Relaxed point defects in CaIn2O4 (P-6)

Each is one defect in a periodic cell, named by the atoms that it adds and removes. Nearby atoms may have rearranged, and its site needn't be the most stable one. Unless it was free, the lattice is the bulk crystal's, which may come from another functional.

One O vacancy (Ca9In18O35, charge +2), loosely relaxed in r2SCAN:
62
Lattice="0 0 -9.7436 4.8767 -8.4467 0 -4.8767 -8.4467 0" pbc="T T T"
O 0.463 -14.61 -9.68
In -1.643 -13.952 -9.737
O -3.015 -9.883 -9.701
O 2.396 -9.399 -9.731
O -1.671 -5.149 -9.67
O 1.295 -4.418 -9.74
In 1.628 -13.835 -8.121
O -1.249 -12.426 -8.119
O 1.635 -11.743 -8.121
In -3.192 -11.325 -8.12
O -0.518 -9.457 -8.12
In 1.438 -8.413 -8.121
O 3.012 -6.952 -8.12
Ca 0.057 -5.59 -8.12
O -0.419 -2.286 -8.119
O 0.465 -14.614 -6.562
O -1.672 -5.15 -6.57
In -1.64 -13.951 -6.504
Ca 0.048 -11.22 -6.479
O -3.015 -9.883 -6.539
O 2.391 -9.402 -6.511
O 0.332 -7.31 -6.485
O 1.295 -4.418 -6.5
In -1.701 -2.948 -6.495
Ca 4.6 -8.551 -6.445
In -1.434 -8.521 -6.35
O -1.272 -12.442 -4.91
O 1.683 -11.846 -4.896
In -3.189 -11.348 -4.884
O 3.124 -6.983 -4.907
In -3.176 -5.558 -4.878
Ca 0.002 -5.61 -4.866
O -0.385 -2.269 -4.904
O -0.332 -9.588 -4.836
In 1.529 -8.427 -4.846
O -2.575 -7.595 -4.841
Ca -4.794 -8.43 -3.254
O 0.406 -14.421 -3.25
In -1.676 -13.979 -3.249
Ca 0.029 -11.329 -3.248
O -2.91 -10.023 -3.248
O 2.58 -9.335 -3.249
In -1.439 -8.471 -3.247
O 0.414 -7.304 -3.248
O -1.615 -5.081 -3.248
O 1.309 -4.461 -3.249
In -1.678 -2.913 -3.248
O -0.332 -9.588 -1.659
In 1.53 -8.427 -1.652
O -2.577 -7.595 -1.651
O -1.272 -12.442 -1.587
O 1.683 -11.844 -1.601
In -3.19 -11.349 -1.612
O 3.123 -6.982 -1.592
In -3.176 -5.557 -1.621
Ca 0.003 -5.61 -1.631
O -0.386 -2.271 -1.593
In -1.434 -8.52 -0.146
Ca 4.607 -8.548 -0.068
Ca 0.045 -11.223 -0.018
O 0.332 -7.31 -0.012
In -1.701 -2.947 -0.001

One O vacancy (Ca9In18O35, charge +1, atomic moments summing to 0.6 μB), loosely relaxed in r2SCAN:
62
Lattice="0 0 -9.7436 4.8767 -8.4467 0 -4.8767 -8.4467 0" pbc="T T T"
O 0.447 -14.576 -9.706
In -1.64 -13.955 -9.734
In 3.166 -11.402 -9.74
O -3.008 -9.916 -9.709
O 2.421 -9.404 -9.736
O -1.637 -5.13 -9.716
O 1.296 -4.433 -9.742
O -1.272 -12.428 -8.12
O 1.645 -11.834 -8.12
In -3.199 -11.335 -8.12
O -0.431 -9.521 -8.121
In 1.461 -8.42 -8.121
O 3.053 -6.975 -8.119
Ca 0.047 -5.613 -8.119
In -3.167 -5.531 -8.121
O -0.422 -2.283 -8.119
O 0.449 -14.582 -6.537
In -1.638 -13.954 -6.505
In 3.165 -11.403 -6.499
Ca 0.037 -11.219 -6.493
O -3.009 -9.918 -6.531
O 2.418 -9.405 -6.506
Ca 4.635 -8.55 -6.454
In -1.486 -8.443 -6.459
O 0.377 -7.304 -6.486
O -1.638 -5.13 -6.525
O 1.296 -4.432 -6.498
O -1.277 -12.438 -4.9
O 1.667 -11.831 -4.882
In -3.189 -11.342 -4.888
O -0.369 -9.555 -4.872
In 1.509 -8.429 -4.859
O 3.121 -6.987 -4.899
Ca 0.009 -5.615 -4.866
In -3.177 -5.548 -4.874
O -0.392 -2.269 -4.9
O -2.596 -7.591 -4.841
Ca -4.8 -8.413 -3.254
O 0.401 -14.416 -3.25
In -1.677 -13.974 -3.249
In 3.191 -11.355 -3.248
Ca 0.011 -11.291 -3.248
O -2.925 -10.023 -3.248
O 2.552 -9.335 -3.249
In -1.457 -8.464 -3.249
O 0.407 -7.303 -3.249
O -1.615 -5.075 -3.248
O 1.306 -4.459 -3.249
O -2.599 -7.594 -1.656
O -1.278 -12.438 -1.597
O 1.667 -11.83 -1.614
In -3.189 -11.342 -1.609
O -0.37 -9.555 -1.625
In 1.509 -8.429 -1.639
O 3.118 -6.985 -1.598
Ca 0.009 -5.614 -1.63
In -3.177 -5.548 -1.625
O -0.392 -2.269 -1.595
Ca 4.639 -8.549 -0.056
Ca 0.035 -11.221 -0.004
In -1.486 -8.441 -0.038
O 0.376 -7.304 -0.011

One Ca vacancy (Ca8In18O36, charge -2), relaxed in r2SCAN:
62
Lattice="0 0 -9.7436 4.8767 -8.4467 0 -4.8767 -8.4467 0" pbc="T T T"
O -1.278 -12.446 -8.06
O 1.66 -11.773 -8.059
O -0.394 -9.565 -8.06
In 1.474 -8.436 -8.107
O -2.65 -7.597 -8.132
O 3.026 -6.941 -8.133
Ca 0 -5.628 -8.13
In -3.17 -5.506 -8.106
In 1.689 -2.945 -8.106
O -0.38 -2.35 -8.132
Ca 4.873 -8.445 -7.316
O 0.392 -7.325 -6.558
O -1.663 -5.116 -6.561
O 1.272 -4.443 -6.555
O 0.377 -14.543 -6.484
In -1.692 -13.943 -6.51
In 3.166 -11.383 -6.511
Ca -0.002 -11.262 -6.487
O -3.03 -9.947 -6.482
O 2.645 -9.294 -6.485
In -1.478 -8.455 -6.511
O -1.316 -12.377 -4.872
O 1.62 -11.843 -4.873
O -0.31 -9.566 -4.873
In 1.537 -8.423 -4.872
O -2.129 -7.352 -4.872
O 2.588 -6.629 -4.872
In -3.193 -5.563 -4.873
Ca -0.012 -5.635 -4.872
O -0.432 -2.88 -4.872
In 1.647 -2.903 -4.873
O 0.377 -14.544 -3.262
Ca -0.002 -11.262 -3.257
O -3.03 -9.947 -3.263
O 2.647 -9.294 -3.259
In -1.692 -13.943 -3.234
In 3.166 -11.384 -3.233
In -1.478 -8.456 -3.234
O 0.392 -7.326 -3.186
O -1.663 -5.115 -3.184
O 1.272 -4.443 -3.19
Ca 4.873 -8.445 -2.43
O -1.278 -12.447 -1.684
O 1.659 -11.773 -1.686
O -0.394 -9.564 -1.685
In 1.475 -8.436 -1.639
O -2.65 -7.596 -1.613
O 3.026 -6.94 -1.612
Ca 0 -5.628 -1.615
In -3.171 -5.506 -1.64
In 1.689 -2.946 -1.639
O -0.38 -2.35 -1.612
In -1.651 -13.988 0
O 0.427 -14.004 -0.001
Ca 0.002 -11.26 -0.001
In 3.188 -11.326 0
O -2.589 -10.263 -0.001
O 2.144 -9.527 -0.001
In -1.539 -8.469 0
O 0.308 -7.323 0
O -1.623 -5.049 0
O 1.311 -4.514 -0.001

One In vacancy (Ca9In17O36, charge -3), loosely relaxed in r2SCAN:
62
Lattice="0 0 -9.7436 4.8767 -8.4467 0 -4.8767 -8.4467 0" pbc="T T T"
O -2.534 -7.562 -8.173
Ca 0.056 -5.619 -8.165
O 1.682 -11.779 -8.119
O -0.348 -9.559 -8.085
In 1.494 -8.48 -8.107
In -3.138 -5.511 -8.132
In 1.653 -2.94 -8.109
O -0.407 -2.237 -8.046
O 3.178 -7.189 -7.875
O -1.329 -12.343 -7.842
Ca 4.634 -8.605 -6.61
O 0.462 -14.55 -6.505
In -1.644 -13.971 -6.533
Ca 0.06 -11.22 -6.486
O -3.026 -9.942 -6.456
In -1.489 -8.469 -6.532
O 0.418 -7.312 -6.526
O -1.611 -5.095 -6.547
O 1.229 -4.485 -6.45
In -1.698 -2.982 -6.495
O 2.377 -9.478 -6.442
O -1.283 -12.454 -4.873
O 1.667 -11.897 -4.873
O -0.379 -9.565 -4.874
In 1.476 -8.394 -4.873
O -2.126 -7.354 -4.873
O 3.092 -6.986 -4.873
Ca -0.082 -5.709 -4.873
In -3.211 -5.576 -4.873
In 1.675 -2.943 -4.873
O -0.422 -2.285 -4.873
Ca 0.059 -11.219 -3.26
O -3.026 -9.942 -3.288
O 2.376 -9.478 -3.305
O 1.229 -4.485 -3.296
In -1.697 -2.982 -3.251
O 0.462 -14.551 -3.241
In -1.644 -13.971 -3.214
In -1.489 -8.469 -3.214
O 0.418 -7.312 -3.22
O -1.611 -5.094 -3.201
Ca 4.631 -8.605 -3.14
O -1.329 -12.343 -1.904
O 3.177 -7.189 -1.873
O -0.349 -9.558 -1.661
O -0.407 -2.237 -1.699
O 1.682 -11.779 -1.628
In 1.494 -8.48 -1.639
O -2.529 -7.559 -1.572
Ca 0.055 -5.619 -1.581
In -3.138 -5.51 -1.614
In 1.653 -2.941 -1.637
O 0.408 -14.025 -0.002
Ca -0.268 -11.683 -0.001
In 3.224 -11.305 -0.001
O -2.539 -10.274 -0.001
O 2.555 -9.288 -0.002
In -1.447 -8.517 -0.001
Ca 4.277 -7.523 -0.003
O 0.42 -7.326 -0.001
O -1.613 -5.059 -0.001
O 1.036 -4.268 -0.001

One In vacancy (Ca9In17O36, charge -2, atomic moments summing to 0.9 μB), relaxed in r2SCAN:
62
Lattice="0 0 -9.7436 4.8767 -8.4467 0 -4.8767 -8.4467 0" pbc="T T T"
O -2.426 -7.51 -8.172
O 1.687 -11.787 -8.134
O -0.36 -9.593 -8.09
In 1.482 -8.502 -8.107
Ca 0.062 -5.698 -8.098
In -3.107 -5.505 -8.104
O -0.4 -2.246 -8.05
In 1.645 -2.885 -8.05
O -1.374 -12.357 -7.887
O 3.133 -7.162 -7.876
Ca 4.6 -8.578 -6.597
O 0.448 -14.524 -6.522
In -1.661 -13.97 -6.531
Ca 0.053 -11.25 -6.488
O 2.378 -9.49 -6.452
In -1.478 -8.481 -6.517
O 0.423 -7.336 -6.504
O -1.603 -5.101 -6.542
O 1.212 -4.472 -6.45
In -1.691 -2.988 -6.493
O -3.047 -9.91 -6.442
In 1.651 -14.03 -4.874
O -1.304 -12.458 -4.873
O 1.663 -11.906 -4.873
O -0.378 -9.592 -4.874
In 1.483 -8.418 -4.873
O -2.153 -7.364 -4.873
O 3.109 -6.999 -4.873
Ca -0.083 -5.716 -4.873
In 1.66 -2.933 -4.873
O -0.425 -2.285 -4.872
Ca 0.052 -11.249 -3.258
O -3.047 -9.911 -3.303
O 2.376 -9.49 -3.294
O 1.212 -4.473 -3.296
In -1.691 -2.987 -3.253
O 0.449 -14.525 -3.225
In -1.661 -13.969 -3.216
Ca 4.598 -8.577 -3.154
In -1.479 -8.481 -3.228
O 0.422 -7.336 -3.242
O -1.602 -5.101 -3.204
O -1.374 -12.357 -1.858
O 3.132 -7.162 -1.872
O -0.361 -9.592 -1.657
In 1.645 -2.885 -1.695
O -0.4 -2.247 -1.696
O 1.686 -11.787 -1.613
In 1.481 -8.502 -1.64
O -2.425 -7.509 -1.573
Ca 0.063 -5.698 -1.648
In -3.107 -5.505 -1.643
O 0.495 -14.027 -0.002
Ca -0.245 -11.676 -0.001
In 3.209 -11.25 -0.002
O -2.6 -10.288 -0.001
O 2.566 -9.261 -0.002
In -1.437 -8.547 -0.001
Ca 4.219 -7.455 -0.003
O 0.432 -7.345 -0.001
O -1.427 -4.954 -0.001
O 0.995 -4.331 -0.002

One interstitial O atom (Ca9In18O37, charge -2), relaxed in r2SCAN:
64
Lattice="0 0 -9.7436 4.8767 -8.4467 0 -4.8767 -8.4467 0" pbc="T T T"
In -1.622 -13.975 -9.741
O 0.462 -13.789 -9.668
In -1.383 -8.496 -9.72
O 1.329 -4.441 -9.685
Ca 0.023 -0.364 -9.696
O 0.475 -7.376 -9.605
O -1.53 -5.115 -9.643
O -0.32 -2.344 -8.165
O -1.273 -12.397 -8.061
O 1.776 -11.719 -8.056
In -3.135 -11.361 -8.113
O -0.306 -9.586 -8.079
In 1.608 -8.46 -8.111
O -2.663 -7.627 -8.121
O 3.224 -6.962 -8.115
Ca 0.094 -5.637 -8.115
In -3.054 -5.49 -8.11
Ca 0.128 -16.662 -6.497
O 0.493 -14.319 -6.498
In -1.61 -13.93 -6.497
Ca 0.086 -11.285 -6.497
O -2.957 -9.976 -6.496
O 2.724 -9.257 -6.496
In -1.436 -8.472 -6.497
O 0.45 -7.342 -6.496
O -1.541 -5.095 -6.497
O 1.33 -4.48 -6.498
In -1.583 -2.876 -6.496
O -1.272 -12.398 -4.934
O 1.775 -11.72 -4.938
In -3.134 -11.364 -4.881
O -0.307 -9.586 -4.917
In 1.606 -8.459 -4.881
O -2.664 -7.627 -4.873
O 3.223 -6.961 -4.88
Ca 0.093 -5.634 -4.879
In -3.056 -5.491 -4.886
O -0.32 -2.351 -4.826
O 0.473 -7.375 -3.388
In -1.619 -13.977 -3.251
O 0.461 -13.781 -3.327
In -1.384 -8.493 -3.275
O -1.534 -5.118 -3.35
O 1.331 -4.443 -3.309
Ca 0.022 -0.379 -3.296
Ca 0.1 -11.383 -3.243
O -2.811 -10.046 -3.226
O 2.586 -9.385 -3.236
In -1.667 -3.009 -3.228
O 0.341 -16.031 -1.631
O -1.279 -12.405 -1.623
O 1.791 -11.869 -1.623
In -3.149 -11.428 -1.625
O -0.235 -9.617 -1.624
In 1.569 -8.469 -1.624
O -1.776 -7.27 -1.624
O 2.449 -6.571 -1.624
In -3.281 -5.805 -1.627
Ca 0.057 -5.754 -1.625
O -0.317 -2.362 -1.627
Ca 0.102 -11.386 -0.006
O -2.816 -10.043 -0.024
O 2.591 -9.383 -0.012
In -1.663 -3.006 -0.02

One interstitial O atom (Ca9In18O37, charge -1, atomic moments summing to 0.8 μB), relaxed in r2SCAN:
64
Lattice="0 0 -9.7436 4.8767 -8.4467 0 -4.8767 -8.4467 0" pbc="T T T"
In -1.633 -13.968 -9.739
O 0.458 -13.817 -9.691
In -1.39 -8.505 -9.717
O 0.497 -7.352 -9.675
O -1.552 -5.103 -9.684
O 1.321 -4.482 -9.725
Ca -0.04 -0.382 -9.659
O -0.327 -2.341 -8.17
O -1.288 -12.399 -8.067
O 1.76 -11.731 -8.061
In -3.146 -11.364 -8.11
O -0.307 -9.564 -8.091
In 1.598 -8.444 -8.11
O -2.632 -7.607 -8.129
O 3.224 -6.968 -8.118
Ca 0.075 -5.639 -8.12
In -3.077 -5.493 -8.109
Ca 0.109 -16.663 -6.489
O 0.478 -14.328 -6.497
In -1.622 -13.934 -6.498
Ca 0.072 -11.273 -6.498
O -2.959 -9.972 -6.497
O 2.713 -9.26 -6.497
In -1.446 -8.463 -6.497
O 0.447 -7.331 -6.497
O -1.551 -5.088 -6.498
O 1.315 -4.479 -6.497
In -1.601 -2.875 -6.496
O -1.288 -12.399 -4.927
O 1.76 -11.731 -4.933
In -3.146 -11.363 -4.883
O -0.306 -9.565 -4.905
In 1.598 -8.445 -4.884
O -2.636 -7.607 -4.867
O 3.222 -6.967 -4.878
Ca 0.076 -5.639 -4.875
In -3.076 -5.492 -4.886
O -0.327 -2.338 -4.823
In -1.632 -13.967 -3.256
O 0.458 -13.817 -3.303
In -1.39 -8.505 -3.28
O 0.497 -7.352 -3.32
O -1.551 -5.103 -3.312
O 1.322 -4.482 -3.27
Ca -0.041 -0.387 -3.323
Ca 0.08 -11.378 -3.248
O -2.854 -10.034 -3.235
O 2.562 -9.393 -3.25
In -1.68 -2.991 -3.239
O -1.305 -12.411 -1.625
O 1.771 -11.816 -1.625
O -0.269 -9.613 -1.625
In 1.556 -8.469 -1.625
O -4.192 -7.636 -1.621
O -1.878 -7.3 -1.627
O 2.96 -6.857 -1.626
Ca 0.002 -5.735 -1.626
In -3.193 -5.623 -1.625
In 1.71 -2.963 -1.625
O -0.338 -2.319 -1.625
Ca 0.08 -11.379 -0.001
O -2.856 -10.034 -0.014
O 2.564 -9.392 0
In -1.68 -2.991 -0.011

One interstitial Ca atom (Ca10In18O36, charge +2), loosely relaxed in r2SCAN:
64
Lattice="0 0 -9.7436 4.8767 -8.4467 0 -4.8767 -8.4467 0" pbc="T T T"
O 2.351 -9.445 -9.73
In -1.408 -8.447 -9.685
O 0.416 -7.304 -9.724
O -1.63 -5.092 -9.738
Ca 4.265 -8.555 -8.996
O -1.259 -12.462 -8.212
In -3.149 -11.359 -8.176
O 2.951 -6.879 -8.192
In -3.149 -5.556 -8.154
O -0.358 -2.334 -8.166
O 1.674 -11.83 -8.141
O -0.361 -9.593 -8.129
In 1.431 -8.411 -8.11
O -2.657 -7.66 -8.057
Ca 0.053 -5.56 -8.146
O 2.658 -9.249 -6.566
O 0.405 -14.428 -6.516
In -1.678 -13.963 -6.53
Ca -0.007 -11.349 -6.528
In 3.197 -11.336 -6.523
O -2.799 -10.087 -6.515
In -1.378 -8.482 -6.534
O 0.388 -7.283 -6.538
O -1.6 -5.08 -6.524
O 1.324 -4.425 -6.511
Ca -4.29 -8.359 -6.326
In 1.441 -8.429 -4.982
O -2.553 -7.607 -4.967
O 1.69 -11.821 -4.924
In -3.171 -11.339 -4.852
O -0.361 -9.59 -4.941
O 2.987 -6.916 -4.87
Ca 0.046 -5.599 -4.907
In -3.138 -5.533 -4.891
O -0.368 -2.184 -4.874
O -1.26 -12.444 -4.844
Ca 4.112 -8.468 -3.685
In -1.625 -13.925 -3.265
Ca 0.123 -11.187 -3.283
O 2.216 -9.517 -3.318
In -1.392 -8.452 -3.341
O 0.43 -7.31 -3.33
O -1.621 -5.077 -3.309
O 1.291 -4.42 -3.253
In -1.656 -2.964 -3.282
O 0.457 -14.703 -3.233
O -3.011 -9.866 -3.18
O -1.221 -12.47 -1.658
O 3.127 -7.09 -1.718
Ca -0.072 -5.721 -1.655
In -3.158 -5.468 -1.653
O -0.408 -2.186 -1.663
O 1.693 -11.822 -1.646
O -0.391 -9.57 -1.635
Ca -3.945 -8.41 -1.587
In 1.45 -8.44 -1.64
O -2.079 -7.328 -1.645
In 1.681 -2.975 -1.649
O 0.451 -14.738 -0.085
In -1.621 -13.975 -0.081
O -3.013 -9.89 -0.093
O 1.309 -4.441 -0.074
Ca 0.084 -11.224 -0.026
In -1.676 -2.966 -0.036

One interstitial In atom (Ca9In19O36, charge +3), loosely relaxed in r2SCAN:
64
Lattice="0 0 -9.7436 4.8767 -8.4467 0 -4.8767 -8.4467 0" pbc="T T T"
In -1.716 -13.89 -9.664
Ca -0.075 -11.203 -9.735
O -2.855 -10.09 -9.696
O 2.625 -9.282 -9.718
In -1.512 -8.439 -9.693
O 0.369 -7.335 -9.728
Ca 0.037 -0.687 -9.074
O 1.658 -11.782 -8.177
O -0.389 -2.675 -8.179
O -1.273 -12.416 -8.108
In -3.145 -11.426 -8.069
O -0.377 -9.528 -8.085
In 1.531 -8.4 -8.089
O -2.816 -7.628 -8.1
O 3.174 -6.939 -8.089
Ca -0.018 -5.58 -8.113
In -3.153 -5.498 -8.143
Ca 0.063 -16.299 -6.466
O 0.413 -14.106 -6.495
In -1.71 -13.919 -6.497
In 3.178 -11.372 -6.498
Ca 0.064 -11.306 -6.498
O -3.16 -9.941 -6.498
O 2.721 -9.295 -6.5
In -1.527 -8.486 -6.496
O 0.378 -7.307 -6.497
O -1.668 -5.118 -6.494
O 1.3 -4.488 -6.499
O -1.273 -12.417 -4.887
In -3.144 -11.429 -4.93
O -0.376 -9.525 -4.911
In 1.534 -8.401 -4.906
O -2.817 -7.63 -4.885
O 3.167 -6.934 -4.904
Ca -0.016 -5.581 -4.879
O 1.653 -11.782 -4.82
In -3.154 -5.497 -4.846
O -0.389 -2.669 -4.816
Ca 0.047 -0.716 -3.859
In -1.714 -13.89 -3.326
Ca -0.084 -11.2 -3.258
O -2.83 -10.104 -3.297
O 2.617 -9.285 -3.278
In -1.509 -8.437 -3.297
O 0.37 -7.335 -3.265
In 3.103 -11.375 -3.222
O -1.632 -5.116 -3.219
O 1.284 -4.474 -3.247
O 0.393 -14.39 -3.126
In 0.021 -15.816 -1.616
O -1.295 -12.439 -1.622
O 1.642 -11.673 -1.625
O -0.426 -9.496 -1.622
In 1.488 -8.516 -1.625
O -2.776 -7.62 -1.624
O 2.927 -6.852 -1.623
Ca 0.105 -5.674 -1.626
In -3.005 -5.331 -1.624
In 1.681 -2.931 -1.622
O -0.353 -2.179 -1.64
O 0.394 -14.385 -0.117
In 3.115 -11.37 -0.036
O -1.63 -5.113 -0.032
O 1.282 -4.473 -0.002

One interstitial In atom (Ca9In19O36, charge +1), loosely relaxed in r2SCAN:
64
Lattice="0 0 -9.7436 4.8767 -8.4467 0 -4.8767 -8.4467 0" pbc="T T T"
In -1.467 -8.451 -9.743
Ca 4.5 -8.286 -8.607
O -1.287 -12.454 -8.202
O 1.634 -11.797 -8.17
O -0.358 -9.571 -8.17
In 1.448 -8.428 -8.161
O -2.693 -7.67 -8.158
O 2.818 -6.799 -8.203
In -3.197 -5.567 -8.167
Ca 0.01 -5.605 -8.171
In 1.667 -2.944 -8.165
O -0.385 -2.335 -8.166
In -1.696 -13.953 -6.555
In 3.149 -11.352 -6.574
Ca -0.056 -11.272 -6.565
O 2.716 -9.183 -6.571
In -1.474 -8.443 -6.587
O 0.338 -7.316 -6.584
O -1.677 -5.12 -6.576
O 1.278 -4.451 -6.551
O 0.334 -14.627 -6.549
O -2.835 -10.091 -6.521
Ca -4.451 -8.692 -5.768
O 1.66 -11.773 -5.005
O -0.403 -9.578 -4.985
In 1.383 -8.453 -5.022
O -2.547 -7.574 -4.957
O -0.377 -2.418 -4.979
O -1.294 -12.377 -4.947
Ca 0.007 -5.634 -4.93
In -3.181 -5.512 -4.944
In 1.675 -2.949 -4.885
O 2.678 -6.713 -4.834
In 3.877 -7.923 -3.459
In -1.453 -8.471 -3.352
O 0.358 -14.15 -3.3
In -1.715 -13.672 -3.302
Ca 0.125 -11.193 -3.299
O 2.165 -9.48 -3.315
O 0.328 -7.335 -3.327
O -1.67 -5.051 -3.332
O 1.206 -4.419 -3.283
In -1.643 -2.903 -3.324
O -2.856 -10.07 -3.193
O 2.811 -6.81 -1.828
In 1.673 -13.917 -1.661
O -2.314 -7.424 -1.688
Ca -0.112 -5.705 -1.689
O -0.383 -2.444 -1.665
O -1.26 -12.413 -1.616
O 1.673 -11.77 -1.616
O -0.394 -9.569 -1.619
Ca -4.065 -8.83 -1.637
In 1.402 -8.436 -1.613
In 1.67 -3.085 -1.627
O 0.354 -14.702 -0.077
In -1.683 -13.967 -0.092
O -2.951 -10.024 -0.077
O 1.262 -4.493 -0.053
In 3.175 -11.35 -0.043
Ca -0.005 -11.249 -0.038
O 2.632 -9.236 -0.027
O 0.353 -7.317 -0.014
O -1.691 -5.097 -0.009

One interstitial In atom (Ca9In19O36, charge +2, atomic moments summing to 0.7 μB), loosely relaxed in r2SCAN:
64
Lattice="0 0 -9.7436 4.8767 -8.4467 0 -4.8767 -8.4467 0" pbc="T T T"
In -1.459 -8.445 -9.732
Ca 4.465 -8.268 -8.592
O -1.289 -12.448 -8.204
O 1.632 -11.792 -8.171
O -0.359 -9.567 -8.168
In 1.441 -8.427 -8.164
O -2.71 -7.675 -8.151
O 2.798 -6.784 -8.203
In -3.198 -5.564 -8.171
Ca 0.012 -5.593 -8.171
In 1.67 -2.938 -8.169
O -0.379 -2.332 -8.162
O 0.331 -14.619 -6.553
In -1.694 -13.941 -6.563
Ca -0.055 -11.271 -6.565
In 3.146 -11.339 -6.569
O 2.708 -9.182 -6.578
In -1.466 -8.44 -6.587
O 0.339 -7.305 -6.579
O -1.686 -5.102 -6.569
O -2.816 -10.097 -6.516
O 1.281 -4.45 -6.528
Ca -4.426 -8.686 -5.808
In 1.681 -13.97 -4.953
O 1.652 -11.777 -4.963
O -0.389 -9.576 -4.97
In 1.386 -8.446 -5.032
O -2.556 -7.582 -4.958
O -0.388 -2.351 -4.959
O -1.284 -12.384 -4.925
Ca -0.027 -5.634 -4.937
In 1.663 -2.94 -4.883
O 2.766 -6.765 -4.838
In 3.88 -7.881 -3.434
O 0.312 -14.425 -3.306
In -1.745 -13.668 -3.306
Ca 0.084 -11.176 -3.301
O 2.335 -9.385 -3.319
In -1.457 -8.459 -3.348
O 0.352 -7.335 -3.333
O -1.711 -5.082 -3.332
O 1.18 -4.421 -3.293
In -1.651 -2.929 -3.321
O -2.895 -10.039 -3.192
O 2.863 -6.844 -1.833
In 1.658 -13.933 -1.661
O 1.659 -11.781 -1.66
O -2.304 -7.426 -1.677
Ca -0.134 -5.706 -1.684
O -0.393 -2.423 -1.671
O -1.251 -12.422 -1.647
O -0.378 -9.567 -1.638
Ca -4.063 -8.817 -1.57
In 1.401 -8.429 -1.607
In 1.66 -3.08 -1.638
O 0.349 -14.704 -0.083
In -1.679 -13.957 -0.09
O -2.919 -10.035 -0.091
O 1.27 -4.496 -0.07
In 3.17 -11.345 -0.042
Ca -0.007 -11.245 -0.041
O 2.628 -9.236 -0.032
O 0.356 -7.309 -0.019
O -1.702 -5.088 -0.016

O in place of one Ca atom (Ca8In18O37, charge +2), loosely relaxed in r2SCAN:
63
Lattice="0 0 -9.7436 4.8767 -8.4467 0 -4.8767 -8.4467 0" pbc="T T T"
O 0.44 -14.366 -9.734
In -1.657 -13.984 -9.709
Ca 0.001 -11.262 -9.706
In 3.187 -11.316 -9.715
O -2.928 -10.084 -9.731
O 2.459 -9.319 -9.726
In -1.543 -8.476 -9.707
Ca 4.853 -8.434 -9.687
O -0.051 -5.632 -8.163
O -1.345 -12.454 -8.121
O 1.702 -11.827 -8.121
O -0.371 -9.51 -8.118
In 1.468 -8.307 -8.11
O -2.815 -7.702 -8.114
O 3.202 -7.03 -8.12
In -3.061 -5.567 -8.125
In 1.578 -3.015 -8.118
O -0.391 -2.149 -8.121
Ca 4.868 -8.457 -6.557
O 0.443 -14.364 -6.511
In -1.652 -13.994 -6.527
Ca 0 -11.269 -6.53
In 3.187 -11.331 -6.528
O -2.927 -10.084 -6.508
O 2.47 -9.332 -6.507
In -1.531 -8.473 -6.52
O 0.356 -7.327 -6.45
O -1.6 -5.096 -6.503
O 1.288 -4.493 -6.471
O -1.32 -12.452 -4.881
O 1.684 -11.833 -4.893
O -0.361 -9.54 -4.876
In 1.524 -8.444 -4.859
O -2.675 -7.635 -4.874
O 3.088 -6.964 -4.877
In -3.197 -5.557 -4.86
Ca 0.007 -5.636 -4.908
In 1.672 -2.904 -4.86
O -0.393 -2.298 -4.881
O 2.534 -9.362 -3.252
O -1.655 -5.128 -3.253
In -1.678 -2.946 -3.254
Ca 0.003 -0.015 -3.253
O 0.38 -14.412 -3.244
Ca -0.006 -11.269 -3.248
O -2.907 -10.02 -3.248
In -1.48 -8.431 -3.244
O 0.401 -7.318 -3.24
In 3.164 -5.528 -3.242
O 1.264 -4.447 -3.25
O -1.329 -12.439 -1.606
O 1.681 -11.816 -1.615
O -0.356 -9.528 -1.603
In 1.528 -8.44 -1.638
O -2.677 -7.631 -1.613
O 3.076 -6.952 -1.604
Ca -0.002 -5.63 -1.598
In -3.197 -5.55 -1.643
In 1.665 -2.9 -1.639
O -0.398 -2.289 -1.626
O 0.319 -7.289 -0.001
O -1.639 -5.079 -0.042
O 1.27 -4.483 -0.032

O in place of one Ca atom (Ca8In18O37, charge -2), loosely relaxed in r2SCAN:
63
Lattice="0 0 -9.7436 4.8767 -8.4467 0 -4.8767 -8.4467 0" pbc="T T T"
O -1.238 -12.506 -8.148
O 1.619 -11.841 -8.11
In 1.446 -8.441 -8.107
O -2.479 -7.525 -8.067
O 2.887 -6.877 -8.107
Ca -0.001 -5.656 -8.117
In -3.126 -5.52 -8.078
In 1.688 -2.955 -8.12
O -0.395 -2.372 -8.149
O -0.393 -9.576 -8.047
Ca -0.011 -16.847 -7.556
O 1.293 -4.431 -6.569
O 0.384 -14.518 -6.519
In -1.695 -13.945 -6.508
In 3.175 -11.372 -6.511
Ca -0.005 -11.286 -6.497
O -2.985 -9.977 -6.512
O 2.606 -9.325 -6.512
In -1.451 -8.475 -6.481
O 0.4 -7.328 -6.53
O -1.642 -5.082 -6.546
O -1.315 -12.384 -4.876
O 1.614 -11.852 -4.875
O -0.297 -9.592 -4.876
In 1.556 -8.426 -4.875
O -2.14 -7.35 -4.875
O 2.631 -6.649 -4.876
In -3.195 -5.571 -4.876
Ca 0.001 -5.623 -4.876
O -0.422 -2.881 -4.875
In 1.649 -2.88 -4.876
Ca -0.005 -11.286 -3.254
In -1.451 -8.475 -3.27
O 0.384 -14.518 -3.234
In -1.695 -13.945 -3.244
In 3.176 -11.372 -3.239
O -2.986 -9.977 -3.238
O 2.607 -9.325 -3.239
O 0.401 -7.328 -3.221
O -1.642 -5.083 -3.205
O 1.292 -4.431 -3.182
Ca -0.012 -16.846 -2.196
O -0.393 -9.576 -1.704
O -2.476 -7.523 -1.683
In -3.128 -5.519 -1.674
O -1.239 -12.506 -1.603
O 1.619 -11.841 -1.641
In 1.447 -8.441 -1.643
O 2.889 -6.878 -1.645
Ca -0.002 -5.657 -1.634
In 1.687 -2.956 -1.631
O -0.395 -2.372 -1.601
O 0.212 -16.16 -0.004
O 0.39 -14.662 -0.003
In 3.168 -11.339 -0.003
Ca -0.039 -11.138 -0.004
O -2.562 -10.261 -0.004
O 2.107 -9.548 -0.004
In -1.581 -8.426 -0.004
O 0.299 -7.329 -0.003
In 3.136 -5.562 -0.004
O -1.686 -5.082 -0.004
O 1.247 -4.489 -0.004
